Relaxed surfaces of Mo4TlB4 (Immm)

Miller indices refer to the conventional cell with roughly a = 3.1 Å, b = 3.2 Å, c = 45.2 Å. A slab's termination, or an adsorbate's site, needn't be the most stable one. Unless it was free, the lattice is the bulk crystal's, which may come from another functional.

A (001) slab (16 B, 16 Mo and 4 Tl atoms), relaxed in r2SCAN:
36
Lattice="4.3968 0 0 0.0904 4.3959 0 0 0 34.1824" pbc="T T F"
Tl 4.487 4.393 6.481
Tl 2.243 2.195 7.503
Mo 4.441 2.195 9.522
Mo 2.288 4.393 9.522
B 4.487 4.393 10.145
B 2.243 2.195 10.225
B 3.327 1.089 11.173
B 1.159 3.302 11.173
Mo 1.116 1.091 11.945
Mo 3.37 3.3 11.945
Mo 3.321 1.095 13.705
Mo 1.166 3.296 13.705
B 1.121 1.096 14.443
B 3.366 3.295 14.443
B 4.441 2.195 15.462
B 2.288 4.393 15.459
Mo 2.243 2.195 16.163
Mo 4.487 4.393 16.167
Mo 4.441 2.195 17.988
Mo 2.288 4.393 17.984
B 2.243 2.195 18.69
B 4.487 4.393 18.692
B 3.319 1.096 19.709
B 1.167 3.295 19.709
Mo 1.122 1.095 20.447
Mo 3.364 3.296 20.447
Mo 3.315 1.091 22.207
Mo 1.171 3.3 22.207
B 1.129 1.089 22.979
B 3.357 3.302 22.979
B 4.441 2.195 23.927
B 2.288 4.393 24.007
Mo 2.243 2.195 24.63
Mo 4.487 4.393 24.63
Tl 4.441 2.195 26.649
Tl 2.288 4.393 27.671
